Relaxed structures from a DFT study of a neutral B atom on Ge's site in clean Ge(111)-2×2 with adatoms

They can include metastable forms and reference structures, such as a clean host or a free molecule. Learned potentials proposed many of the starting structures, and made any amorphous part.

A slab (BGe122H12), relaxed in r2SCAN+rVV10 with the first 36 atoms held:
135
Lattice="13.8573 0 0 6.9286 12.0007 0 0 0 30" pbc="T T F"
H 4.619 0 6
H 11.548 0 6
H 1.155 2 6
H 8.083 2 6
H 4.619 4 6
H 11.548 4 6
H 8.083 6 6
H 15.012 6 6
H 4.619 8.001 6
H 11.548 8.001 6
H 8.083 10.001 6
H 15.012 10.001 6
Ge 4.619 0 7.54
Ge 11.548 0 7.54
Ge 1.155 2 7.54
Ge 8.083 2 7.54
Ge 4.619 4 7.54
Ge 11.548 4 7.54
Ge 8.083 6 7.54
Ge 15.012 6 7.54
Ge 4.619 8.001 7.54
Ge 11.548 8.001 7.54
Ge 8.083 10.001 7.54
Ge 15.012 10.001 7.54
Ge 0 0 8.357
Ge 6.929 0 8.357
Ge 3.464 2 8.357
Ge 10.393 2 8.357
Ge 6.929 4 8.357
Ge 13.857 4 8.357
Ge 3.464 6 8.357
Ge 10.393 6 8.357
Ge 6.929 8.001 8.357
Ge 13.857 8.001 8.357
Ge 10.393 10.001 8.357
Ge 17.322 10.001 8.357
Ge 0.006 0.007 10.792
Ge 3.45 2 10.79
Ge 10.393 2 10.804
Ge 6.933 4.009 10.792
Ge 13.862 3.994 10.792
Ge 3.464 6 10.806
Ge 10.384 6.001 10.792
Ge 6.935 7.989 10.789
Ge 13.864 8.013 10.79
Ge 10.393 10 10.806
Ge 17.312 9.999 10.792
Ge 13.86 11.993 10.791
Ge 2.309 0 11.634
Ge 5.766 2.001 11.556
Ge 12.705 2.001 11.626
Ge 2.308 3.999 11.632
Ge 9.238 4.001 11.629
Ge 5.776 6 11.631
Ge 12.705 6.007 11.556
Ge 9.237 7.999 11.631
Ge 16.167 8.001 11.634
Ge 5.777 9.995 11.556
Ge 12.704 10.001 11.632
Ge 16.165 11.998 11.626
Ge 5.765 2 13.976
Ge 12.707 6.008 13.977
Ge 5.778 9.993 13.977
Ge 2.307 0.007 14.095
Ge 12.711 1.999 14.081
Ge 2.307 3.992 14.092
Ge 9.236 4.005 14.085
Ge 5.783 6.001 14.09
Ge 9.233 7.993 14.09
Ge 16.162 8.006 14.095
Ge 12.711 9.998 14.092
Ge 16.163 11.993 14.081
Ge 8.034 1.998 14.844
Ge 11.574 4.042 14.845
Ge 18.499 11.961 14.842
Ge 4.639 0.029 14.87
Ge 4.637 3.974 14.868
Ge 8.085 5.997 14.949
Ge 14.977 5.997 14.871
Ge 4.636 8.03 14.869
Ge 11.562 7.972 14.868
Ge 8.049 10.001 14.869
Ge 15.009 2.001 14.951
Ge 15.013 10.004 14.951
Ge 4.677 0.079 17.328
Ge 7.983 1.999 17.283
Ge 4.673 3.93 17.325
Ge 11.598 4.086 17.284
Ge 14.914 5.99 17.328
Ge 11.582 7.918 17.325
Ge 18.514 8.09 17.326
Ge 7.986 10.012 17.326
Ge 18.52 11.925 17.279
Ge 15.008 1.999 17.426
Ge 8.088 5.993 17.423
Ge 15.015 10.003 17.426
Ge 10.384 2.015 17.661
Ge 17.314 6.011 17.751
Ge 10.387 10.012 17.752
Ge 6.946 0.003 18.307
Ge 13.84 0.019 18.296
Ge 3.456 2.008 18.275
Ge 6.941 4.003 18.296
Ge 13.846 3.987 18.307
Ge 10.385 5.991 18.297
Ge 6.932 7.994 18.278
Ge 13.855 8.012 18.276
Ge 17.314 10.025 18.296
Ge 10.423 1.948 19.986
Ge 3.477 5.98 20.144
Ge 10.404 9.979 20.144
Ge 6.912 0.183 20.808
Ge 3.624 1.987 20.769
Ge 6.935 3.804 20.794
Ge 13.706 4.106 20.809
Ge 10.56 5.896 20.794
Ge 13.788 7.854 20.769
Ge 6.848 8.14 20.773
Ge 17.48 10.066 20.795
Ge 20.649 11.895 20.795
Ge 16.184 4.092 21.317
Ge 5.688 5.973 21.311
Ge 16.236 7.931 21.31
Ge 9.305 8.061 21.311
Ge 12.614 10.031 21.317
Ge 9.262 11.906 21.31
Ge 9.365 0.23 21.47
Ge 12.439 2.005 21.471
Ge 9.376 3.761 21.466
Ge 5.754 2.021 22.049
Ge 19.624 10.013 22.047
B 10.39 2.004 22.148
Ge 12.694 6.028 22.053
Ge 17.32 6.004 22.742
Ge 10.39 10.003 22.742

A slab (BGe122H12, net moment 1 μB), relaxed in r2SCAN+rVV10 with the first 36 atoms held:
135
Lattice="13.8573 0 0 6.9286 12.0007 0 0 0 30" pbc="T T F"
H 4.619 0 6
H 11.548 0 6
H 1.155 2 6
H 8.083 2 6
H 4.619 4 6
H 11.548 4 6
H 8.083 6 6
H 15.012 6 6
H 4.619 8.001 6
H 11.548 8.001 6
H 8.083 10.001 6
H 15.012 10.001 6
Ge 4.619 0 7.54
Ge 11.548 0 7.54
Ge 1.155 2 7.54
Ge 8.083 2 7.54
Ge 4.619 4 7.54
Ge 11.548 4 7.54
Ge 8.083 6 7.54
Ge 15.012 6 7.54
Ge 4.619 8.001 7.54
Ge 11.548 8.001 7.54
Ge 8.083 10.001 7.54
Ge 15.012 10.001 7.54
Ge 0 0 8.357
Ge 6.929 0 8.357
Ge 3.464 2 8.357
Ge 10.393 2 8.357
Ge 6.929 4 8.357
Ge 13.857 4 8.357
Ge 3.464 6 8.357
Ge 10.393 6 8.357
Ge 6.929 8.001 8.357
Ge 13.857 8.001 8.357
Ge 10.393 10.001 8.357
Ge 17.322 10.001 8.357
Ge 0.004 0.008 10.791
Ge 3.453 2.001 10.791
Ge 10.392 2 10.803
Ge 6.932 4.009 10.792
Ge 13.863 3.993 10.794
Ge 3.464 6 10.803
Ge 10.384 6.002 10.792
Ge 6.932 7.994 10.793
Ge 13.862 8.01 10.791
Ge 10.393 10.002 10.803
Ge 17.313 10.001 10.791
Ge 13.861 11.992 10.794
Ge 2.308 0.001 11.626
Ge 5.771 2 11.56
Ge 12.703 1.999 11.625
Ge 2.311 3.999 11.632
Ge 9.237 4.002 11.623
Ge 5.774 6.001 11.628
Ge 12.704 6.002 11.561
Ge 9.239 8.002 11.627
Ge 16.168 8 11.624
Ge 5.773 10.001 11.567
Ge 12.703 9.998 11.631
Ge 16.167 11.998 11.627
Ge 5.77 1.998 13.985
Ge 12.706 6.003 13.986
Ge 19.629 10.005 13.994
Ge 2.303 0.006 14.083
Ge 12.708 1.999 14.08
Ge 2.311 3.993 14.091
Ge 9.234 4.01 14.078
Ge 5.782 6.003 14.085
Ge 9.236 7.998 14.083
Ge 16.166 8.004 14.079
Ge 12.708 9.992 14.091
Ge 16.164 11.991 14.083
Ge 8.05 1.998 14.841
Ge 11.567 4.029 14.845
Ge 4.633 0.023 14.854
Ge 15.009 1.999 14.935
Ge 4.644 3.972 14.868
Ge 8.085 6.004 14.929
Ge 14.985 6 14.859
Ge 4.635 8.029 14.863
Ge 11.561 7.964 14.873
Ge 8.051 10.002 14.863
Ge 15.015 9.993 14.933
Ge 18.491 11.975 14.871
Ge 4.658 0.064 17.31
Ge 8.006 2.005 17.289
Ge 4.681 3.933 17.33
Ge 11.588 4.083 17.292
Ge 14.927 6 17.314
Ge 11.583 7.904 17.334
Ge 18.521 8.083 17.32
Ge 7.992 10.003 17.32
Ge 18.52 11.924 17.328
Ge 14.995 2.004 17.405
Ge 8.098 6.01 17.394
Ge 15.018 9.983 17.402
Ge 10.401 2.001 17.734
Ge 3.467 6.004 17.745
Ge 10.39 9.988 17.746
Ge 3.45 2 18.231
Ge 13.869 11.987 18.223
Ge 13.861 0.01 18.283
Ge 6.964 4.013 18.265
Ge 13.854 3.999 18.267
Ge 10.378 5.979 18.304
Ge 6.935 7.99 18.272
Ge 13.859 8.001 18.275
Ge 17.31 10.003 18.284
Ge 10.253 2.246 20.102
Ge 3.517 5.997 20.141
Ge 10.367 9.924 20.141
Ge 6.918 0.012 20.723
Ge 3.519 2.011 20.733
Ge 7.237 3.975 20.774
Ge 13.754 4.151 20.768
Ge 10.416 5.705 20.81
Ge 13.748 7.806 20.777
Ge 6.854 8.157 20.779
Ge 17.469 10.066 20.788
Ge 20.637 11.914 20.786
B 9.345 3.868 21.109
Ge 9.322 0.222 21.316
Ge 12.49 2.073 21.293
Ge 16.203 4.132 21.324
Ge 5.744 5.98 21.288
Ge 16.227 7.913 21.299
Ge 9.295 7.967 21.266
Ge 12.571 9.949 21.322
Ge 9.261 11.859 21.319
Ge 5.854 2.059 21.448
Ge 12.613 5.953 22.001
Ge 19.623 10.013 22.024
Ge 10.229 2.325 22.622
Ge 3.51 6.013 22.741
Ge 10.364 9.934 22.741

A slab (BGe122H12, net moment 1 μB), relaxed in r2SCAN+rVV10 with the first 36 atoms held:
135
Lattice="13.8573 0 0 6.9286 12.0007 0 0 0 30" pbc="T T F"
H 4.619 0 6
H 11.548 0 6
H 1.155 2 6
H 8.083 2 6
H 4.619 4 6
H 11.548 4 6
H 8.083 6 6
H 15.012 6 6
H 4.619 8.001 6
H 11.548 8.001 6
H 8.083 10.001 6
H 15.012 10.001 6
Ge 4.619 0 7.54
Ge 11.548 0 7.54
Ge 1.155 2 7.54
Ge 8.083 2 7.54
Ge 4.619 4 7.54
Ge 11.548 4 7.54
Ge 8.083 6 7.54
Ge 15.012 6 7.54
Ge 4.619 8.001 7.54
Ge 11.548 8.001 7.54
Ge 8.083 10.001 7.54
Ge 15.012 10.001 7.54
Ge 0 0 8.357
Ge 6.929 0 8.357
Ge 3.464 2 8.357
Ge 10.393 2 8.357
Ge 6.929 4 8.357
Ge 13.857 4 8.357
Ge 3.464 6 8.357
Ge 10.393 6 8.357
Ge 6.929 8.001 8.357
Ge 13.857 8.001 8.357
Ge 10.393 10.001 8.357
Ge 17.322 10.001 8.357
Ge 13.861 0.009 10.792
Ge 3.454 2.001 10.792
Ge 10.392 2.001 10.804
Ge 6.933 4.009 10.792
Ge 13.861 3.993 10.792
Ge 3.464 6.001 10.804
Ge 10.384 6.002 10.792
Ge 6.933 7.994 10.792
Ge 13.862 8.009 10.792
Ge 10.393 10.002 10.804
Ge 17.312 10.001 10.792
Ge 13.862 11.993 10.792
Ge 2.308 0.001 11.627
Ge 5.774 2 11.561
Ge 12.703 2 11.627
Ge 2.308 3.999 11.627
Ge 9.238 4.002 11.626
Ge 5.776 6.001 11.627
Ge 12.702 6 11.564
Ge 9.238 8 11.627
Ge 16.166 8.001 11.626
Ge 5.774 10.001 11.564
Ge 12.704 10 11.627
Ge 16.167 11.999 11.627
Ge 5.774 2 13.986
Ge 12.703 6 13.99
Ge 5.774 10 13.99
Ge 2.303 0.006 14.083
Ge 12.709 2 14.083
Ge 9.236 4.009 14.083
Ge 16.161 3.994 14.084
Ge 5.782 6.003 14.084
Ge 9.235 7.995 14.083
Ge 16.163 8.007 14.083
Ge 12.711 9.998 14.084
Ge 16.165 11.993 14.084
Ge 4.634 0.025 14.851
Ge 1.154 1.999 14.938
Ge 8.054 2 14.851
Ge 4.635 3.973 14.852
Ge 11.565 4.027 14.861
Ge 8.084 6 14.938
Ge 14.98 6.001 14.861
Ge 4.635 8.028 14.861
Ge 11.563 7.971 14.861
Ge 8.051 9.999 14.861
Ge 15.013 9.999 14.937
Ge 18.494 11.973 14.861
Ge 4.661 0.076 17.304
Ge 7.996 2.002 17.304
Ge 4.662 3.926 17.303
Ge 11.592 4.075 17.317
Ge 14.925 6.004 17.317
Ge 11.588 7.926 17.316
Ge 18.517 8.078 17.317
Ge 7.996 10 17.317
Ge 18.521 11.928 17.316
Ge 15.003 2.001 17.408
Ge 8.087 6.009 17.408
Ge 15.015 9.995 17.408
Ge 10.394 2 17.747
Ge 3.464 6 17.746
Ge 10.392 10 17.747
Ge 3.454 2 18.249
Ge 6.934 4.009 18.249
Ge 13.862 11.993 18.248
Ge 0.006 0.007 18.27
Ge 13.863 3.995 18.271
Ge 10.384 5.999 18.271
Ge 6.93 7.993 18.27
Ge 13.859 8.01 18.27
Ge 17.312 10.003 18.271
Ge 10.374 2.01 20.142
Ge 17.321 6.002 20.142
Ge 10.394 10.023 20.142
Ge 6.791 0.239 20.748
Ge 3.732 2.008 20.75
Ge 6.788 3.773 20.749
Ge 13.809 4.136 20.774
Ge 10.528 5.98 20.773
Ge 13.76 7.902 20.773
Ge 6.835 8.11 20.774
Ge 17.455 10.035 20.773
Ge 6.879 11.874 20.773
B 5.772 2.004 20.956
Ge 9.248 0.132 21.326
Ge 12.596 2.004 21.288
Ge 9.247 3.881 21.328
Ge 2.411 4.08 21.324
Ge 5.655 5.953 21.324
Ge 16.214 7.919 21.291
Ge 9.289 8.095 21.288
Ge 12.584 10.058 21.326
Ge 9.337 11.934 21.328
Ge 12.701 6.004 22.012
Ge 19.629 10.004 22.012
Ge 17.315 6.012 22.749
Ge 10.4 2.004 22.751
Ge 10.386 9.996 22.751

A slab (BGe122H12), relaxed in r2SCAN+rVV10 with the first 36 atoms held:
135
Lattice="13.8573 0 0 6.9286 12.0007 0 0 0 30" pbc="T T F"
H 4.619 0 6
H 11.548 0 6
H 1.155 2 6
H 8.083 2 6
H 4.619 4 6
H 11.548 4 6
H 8.083 6 6
H 15.012 6 6
H 4.619 8.001 6
H 11.548 8.001 6
H 8.083 10.001 6
H 15.012 10.001 6
Ge 4.619 0 7.54
Ge 11.548 0 7.54
Ge 1.155 2 7.54
Ge 8.083 2 7.54
Ge 4.619 4 7.54
Ge 11.548 4 7.54
Ge 8.083 6 7.54
Ge 15.012 6 7.54
Ge 4.619 8.001 7.54
Ge 11.548 8.001 7.54
Ge 8.083 10.001 7.54
Ge 15.012 10.001 7.54
Ge 0 0 8.357
Ge 6.929 0 8.357
Ge 3.464 2 8.357
Ge 10.393 2 8.357
Ge 6.929 4 8.357
Ge 13.857 4 8.357
Ge 3.464 6 8.357
Ge 10.393 6 8.357
Ge 6.929 8.001 8.357
Ge 13.857 8.001 8.357
Ge 10.393 10.001 8.357
Ge 17.322 10.001 8.357
Ge 13.86 0.01 10.791
Ge 3.465 2 10.795
Ge 10.393 2 10.802
Ge 6.937 4.007 10.791
Ge 13.859 3.991 10.79
Ge 3.465 6 10.801
Ge 10.383 5.996 10.791
Ge 6.928 8.001 10.794
Ge 13.858 8 10.795
Ge 10.393 10 10.801
Ge 17.311 10.003 10.791
Ge 13.865 11.994 10.79
Ge 2.309 0.002 11.622
Ge 9.238 0.001 11.63
Ge 5.785 2.001 11.579
Ge 12.702 2.001 11.63
Ge 2.308 3.997 11.619
Ge 9.239 3.998 11.632
Ge 5.777 6.001 11.619
Ge 12.697 5.991 11.58
Ge 9.236 7.998 11.62
Ge 16.166 8.002 11.622
Ge 12.706 10 11.619
Ge 19.625 10.011 11.579
Ge 5.806 2 14.011
Ge 12.687 5.972 14.011
Ge 19.616 10.027 14.01
Ge 2.306 0.009 14.075
Ge 12.705 1.999 14.085
Ge 2.305 3.989 14.071
Ge 9.239 3.999 14.088
Ge 5.786 6 14.072
Ge 9.232 7.989 14.072
Ge 16.161 8.008 14.076
Ge 12.715 9.999 14.071
Ge 16.166 11.998 14.085
Ge 4.637 0.028 14.845
Ge 4.634 3.975 14.843
Ge 14.979 5.999 14.845
Ge 4.636 8.029 14.845
Ge 11.563 7.975 14.843
Ge 8.05 10 14.845
Ge 11.546 0.003 14.91
Ge 8.084 1.999 14.912
Ge 15.009 2.001 14.936
Ge 11.548 4 14.913
Ge 8.085 5.998 14.936
Ge 15.013 10.004 14.936
Ge 4.658 0.08 17.291
Ge 4.656 3.928 17.289
Ge 14.923 6.007 17.291
Ge 11.592 7.932 17.289
Ge 4.668 8.076 17.291
Ge 7.993 9.996 17.291
Ge 11.545 0.004 17.363
Ge 8.08 2 17.366
Ge 15.004 1.999 17.405
Ge 11.549 4.003 17.367
Ge 8.089 5.991 17.404
Ge 15.017 10.006 17.405
Ge 17.315 6.012 17.73
Ge 10.386 10.012 17.73
Ge 6.922 0.013 18.244
Ge 10.386 2.013 18.217
Ge 6.917 3.997 18.238
Ge 13.849 4.013 18.244
Ge 10.402 6.008 18.239
Ge 17.33 10.011 18.239
Ge 20.773 11.999 18.239
Ge 3.451 2.009 18.253
Ge 6.933 7.993 18.259
Ge 13.856 8.017 18.253
Ge 3.474 5.984 20.121
Ge 10.403 9.985 20.121
B 10.408 1.975 20.265
Ge 6.886 0.17 20.725
Ge 3.638 1.99 20.746
Ge 6.899 3.828 20.715
Ge 13.732 4.122 20.725
Ge 10.558 5.94 20.715
Ge 13.78 7.845 20.746
Ge 17.483 10.033 20.717
Ge 20.677 11.877 20.717
Ge 6.839 8.156 20.753
Ge 9.378 0.245 21.069
Ge 12.421 2.002 21.069
Ge 9.383 3.75 21.079
Ge 16.194 4.087 21.284
Ge 5.685 5.988 21.282
Ge 16.227 7.926 21.282
Ge 9.294 8.072 21.282
Ge 12.614 10.021 21.284
Ge 9.273 11.911 21.282
Ge 5.786 2.018 22.004
Ge 12.681 5.999 22.006
Ge 19.609 10.039 22.005
Ge 10.393 2.001 22.594
Ge 17.318 6.004 22.72
Ge 10.392 10.005 22.72

A slab (BGe122H12, net moment 1 μB), relaxed in r2SCAN+rVV10 with the first 36 atoms held:
135
Lattice="13.8573 0 0 6.9286 12.0007 0 0 0 30" pbc="T T F"
H 4.619 0 6
H 11.548 0 6
H 1.155 2 6
H 8.083 2 6
H 4.619 4 6
H 11.548 4 6
H 8.083 6 6
H 15.012 6 6
H 4.619 8.001 6
H 11.548 8.001 6
H 8.083 10.001 6
H 15.012 10.001 6
Ge 4.619 0 7.54
Ge 11.548 0 7.54
Ge 1.155 2 7.54
Ge 8.083 2 7.54
Ge 4.619 4 7.54
Ge 11.548 4 7.54
Ge 8.083 6 7.54
Ge 15.012 6 7.54
Ge 4.619 8.001 7.54
Ge 11.548 8.001 7.54
Ge 8.083 10.001 7.54
Ge 15.012 10.001 7.54
Ge 0 0 8.357
Ge 6.929 0 8.357
Ge 3.464 2 8.357
Ge 10.393 2 8.357
Ge 6.929 4 8.357
Ge 13.857 4 8.357
Ge 3.464 6 8.357
Ge 10.393 6 8.357
Ge 6.929 8.001 8.357
Ge 13.857 8.001 8.357
Ge 10.393 10.001 8.357
Ge 17.322 10.001 8.357
Ge 0.004 0.009 10.79
Ge 3.454 2.002 10.792
Ge 10.391 2.001 10.803
Ge 6.933 4.009 10.79
Ge 13.864 3.993 10.794
Ge 3.465 5.999 10.803
Ge 10.383 6.001 10.792
Ge 6.933 7.993 10.792
Ge 13.862 8.009 10.79
Ge 10.392 10 10.805
Ge 17.31 10.004 10.794
Ge 13.862 11.994 10.791
Ge 2.309 0.001 11.625
Ge 9.235 0.002 11.635
Ge 5.774 2 11.559
Ge 12.702 2 11.622
Ge 2.313 3.999 11.635
Ge 9.237 4.001 11.626
Ge 5.775 6 11.626
Ge 12.703 6 11.56
Ge 9.237 7.998 11.633
Ge 16.167 8 11.622
Ge 5.774 10.001 11.56
Ge 12.704 10.001 11.625
Ge 5.775 2.001 13.983
Ge 12.704 6 13.986
Ge 5.773 10.001 13.985
Ge 2.304 0.007 14.081
Ge 9.229 0.001 14.097
Ge 12.706 2 14.077
Ge 2.315 3.993 14.097
Ge 9.232 4.008 14.081
Ge 5.783 5.999 14.081
Ge 9.231 7.989 14.093
Ge 16.165 8.003 14.076
Ge 12.712 9.999 14.081
Ge 4.636 0.027 14.849
Ge 8.042 2.012 14.874
Ge 15.006 1.999 14.931
Ge 4.651 3.969 14.873
Ge 11.563 4.028 14.852
Ge 8.079 5.991 14.947
Ge 14.981 6 14.859
Ge 4.636 8.027 14.852
Ge 11.566 7.972 14.857
Ge 8.051 10.002 14.857
Ge 15.016 9.994 14.931
Ge 18.493 11.972 14.859
Ge 4.661 0.075 17.304
Ge 7.982 2.039 17.334
Ge 4.702 3.931 17.332
Ge 11.586 4.079 17.304
Ge 14.925 6 17.314
Ge 11.597 7.925 17.311
Ge 4.665 8.074 17.304
Ge 7.993 10.007 17.311
Ge 18.519 11.925 17.313
Ge 14.992 2.003 17.399
Ge 8.07 5.98 17.417
Ge 15.022 9.985 17.399
Ge 10.387 2 17.722
Ge 3.47 5.993 17.722
Ge 10.392 9.998 17.73
Ge 3.445 2.009 18.222
Ge 10.377 6.005 18.249
Ge 6.94 7.989 18.249
Ge 13.874 11.989 18.22
Ge 13.858 0.01 18.277
Ge 13.853 3.996 18.267
Ge 13.867 8.006 18.277
Ge 17.319 9.994 18.268
Ge 6.938 4.018 18.423
Ge 10.328 2.032 20.111
Ge 3.502 5.973 20.111
Ge 10.398 10.036 20.127
B 6.921 4.007 20.585
Ge 6.919 0.106 20.715
Ge 3.554 2.05 20.716
Ge 10.487 5.965 20.749
Ge 13.752 4.151 20.768
Ge 13.785 7.849 20.783
Ge 6.841 8.066 20.75
Ge 17.497 9.992 20.768
Ge 20.677 11.87 20.782
Ge 9.027 3.938 21.11
Ge 5.812 5.791 21.108
Ge 5.934 2.284 21.244
Ge 9.29 8.098 21.238
Ge 9.324 0.095 21.329
Ge 12.523 2.03 21.308
Ge 16.199 4.125 21.328
Ge 16.271 7.869 21.312
Ge 12.59 10.017 21.318
Ge 9.296 11.921 21.323
Ge 12.645 5.989 22.012
Ge 5.788 9.947 22.013
Ge 10.259 2.103 22.696
Ge 3.615 5.938 22.695
Ge 10.377 9.982 22.735

A slab (BGe122H12), relaxed in r2SCAN+rVV10 with the first 36 atoms held:
135
Lattice="13.8573 0 0 6.9286 12.0007 0 0 0 30" pbc="T T F"
H 4.619 0 6
H 11.548 0 6
H 1.155 2 6
H 8.083 2 6
H 4.619 4 6
H 11.548 4 6
H 8.083 6 6
H 15.012 6 6
H 4.619 8.001 6
H 11.548 8.001 6
H 8.083 10.001 6
H 15.012 10.001 6
Ge 4.619 0 7.54
Ge 11.548 0 7.54
Ge 1.155 2 7.54
Ge 8.083 2 7.54
Ge 4.619 4 7.54
Ge 11.548 4 7.54
Ge 8.083 6 7.54
Ge 15.012 6 7.54
Ge 4.619 8.001 7.54
Ge 11.548 8.001 7.54
Ge 8.083 10.001 7.54
Ge 15.012 10.001 7.54
Ge 0 0 8.357
Ge 6.929 0 8.357
Ge 3.464 2 8.357
Ge 10.393 2 8.357
Ge 6.929 4 8.357
Ge 13.857 4 8.357
Ge 3.464 6 8.357
Ge 10.393 6 8.357
Ge 6.929 8.001 8.357
Ge 13.857 8.001 8.357
Ge 10.393 10.001 8.357
Ge 17.322 10.001 8.357
Ge 0.005 0.008 10.79
Ge 3.467 1.999 10.796
Ge 10.393 1.999 10.8
Ge 6.935 4.008 10.79
Ge 13.861 3.991 10.79
Ge 3.465 6 10.802
Ge 10.383 5.999 10.79
Ge 6.927 8.003 10.796
Ge 13.857 7.998 10.796
Ge 10.393 10 10.802
Ge 17.312 10 10.79
Ge 13.863 11.993 10.79
Ge 2.311 0.002 11.625
Ge 5.788 2.001 11.584
Ge 12.705 2 11.621
Ge 2.31 3.997 11.622
Ge 9.238 4.001 11.623
Ge 5.777 6.003 11.623
Ge 12.695 5.989 11.584
Ge 9.234 7.999 11.623
Ge 16.164 8 11.625
Ge 12.705 9.999 11.622
Ge 19.624 10.013 11.584
Ge 16.165 11.999 11.621
Ge 5.811 2 14.018
Ge 12.685 5.968 14.018
Ge 19.613 10.032 14.018
Ge 2.307 0.01 14.08
Ge 9.24 0.001 14.07
Ge 12.701 1.999 14.07
Ge 2.306 3.986 14.076
Ge 9.241 3.996 14.074
Ge 5.788 6.001 14.076
Ge 9.23 7.989 14.076
Ge 16.159 8.008 14.08
Ge 12.716 9.997 14.076
Ge 4.64 0.029 14.849
Ge 4.636 3.975 14.847
Ge 14.977 5.997 14.849
Ge 11.561 7.973 14.847
Ge 18.492 8.032 14.849
Ge 8.048 10.002 14.848
Ge 11.542 0.01 14.908
Ge 8.091 1.999 14.91
Ge 15.002 2.001 14.936
Ge 11.545 3.994 14.91
Ge 8.088 5.993 14.936
Ge 15.016 10.01 14.936
Ge 4.703 0.086 17.297
Ge 4.698 3.921 17.295
Ge 14.895 5.971 17.297
Ge 11.577 7.893 17.294
Ge 18.507 8.115 17.296
Ge 7.969 10.032 17.296
Ge 11.428 0.206 17.362
Ge 8.315 2.001 17.364
Ge 15.008 1.998 17.407
Ge 11.431 3.799 17.364
Ge 8.087 5.994 17.407
Ge 15.016 10.003 17.407
Ge 17.314 6.011 17.721
Ge 10.388 10.013 17.721
B 10.386 2.012 17.824
Ge 13.769 0.042 18.221
Ge 7.001 0.057 18.229
Ge 3.462 2.009 18.244
Ge 6.993 3.952 18.22
Ge 13.772 3.966 18.229
Ge 10.402 5.92 18.22
Ge 6.927 8.004 18.249
Ge 13.851 8.007 18.244
Ge 17.329 10.099 18.221
Ge 10.399 1.99 19.92
Ge 3.472 5.986 20.113
Ge 10.402 9.987 20.112
Ge 6.849 0.152 20.721
Ge 3.637 1.991 20.739
Ge 6.86 3.851 20.711
Ge 13.765 4.146 20.721
Ge 10.557 5.985 20.711
Ge 13.779 7.846 20.738
Ge 6.837 8.159 20.744
Ge 17.485 9.998 20.71
Ge 6.849 11.858 20.71
Ge 9.301 0.12 21.197
Ge 12.567 2.006 21.197
Ge 9.305 3.886 21.202
Ge 16.211 4.095 21.276
Ge 5.67 6.003 21.274
Ge 16.222 7.912 21.275
Ge 9.288 8.092 21.274
Ge 12.599 10.009 21.275
Ge 9.287 11.909 21.274
Ge 5.78 2.02 22.004
Ge 12.682 6.005 22.003
Ge 19.61 10.037 22.001
Ge 10.39 2.005 22.584
Ge 17.318 6.007 22.714
Ge 10.389 10.007 22.713
